Computed properties of CsLuScCAs (P4mm)

This crystal was derived from CsY2CAs (P4mm; itself a randomly generated crystal) by replacing Y by Lu, then making a 1 + 1 superlattice of Lu and Sc (001) planes (on the ordered crystal's own axes).

The geometry is from PBEsol (VASP, 520 eV cutoff) under symmetry constraints. Single-point runs followed with the hybrid HSEsol (VASP). Values from the machine-learned potential PET-OMAD-S follow a separate relaxation.

Computing times, on virtual CPUs of a shared server
Method | k-points | One run
PBEsol (VASP) | 6×6×2 | 3.1 min on 2 CPUs
r2SCAN (VASP) | 6×6×2 | 7.2 min on 4 CPUs
HSEsol (VASP) | 3×3×1 | 2.2 min on 4 CPUs
PET-OMAD-S | n/a | under 1 s on 1 CPU
One run is the wall time to compute the 10-atom cell from scratch, at fixed geometry with those k-points, plus any analysis of its bands, orbitals and charges, which differs between methods.

The HSEsol k-mesh misses a band edge, which was reached by a step of 0.10 eV along the PBEsol bands. The formation energy's elemental references include diamond-cubic C.

The crystal is tetragonal (P4mm). Its primitive cell in POSCAR format:
CsLuScCAs
1.0
4.5051 0 0
0 4.5051 0
0 0 14.886
C As Sc Lu Cs
2 2 2 2 2
Direct
0.5 0.5 0.3106
0.5 0.5 0.8223
0 0 0.1799
0 0 0.6699
0.5 0 0.2786
0 0.5 0.2786
0.5 0 0.7804
0 0.5 0.7804
0.5 0.5 0.0453
0.5 0.5 0.5365

At 0 K, PET-OMAD-S finds no imaginary vibration in a supercell of 40 atoms.

Method | Band gap (eV) | Formation energy (eV/atom) | Volume per atom (Å³) | Bulk modulus (GPa)
PBEsol | 0.53 | −0.390 | 30.21 | n/a
HSEsol | 1.31 | n/a | n/a | n/a
PET-OMAD-S | n/a | −0.382 | 29.92 | 32

In PBEsol the conduction edge is mainly Lu d and Sc d. Local-orbital PBE in the program CP2K has no result, as it failed a test of convergence.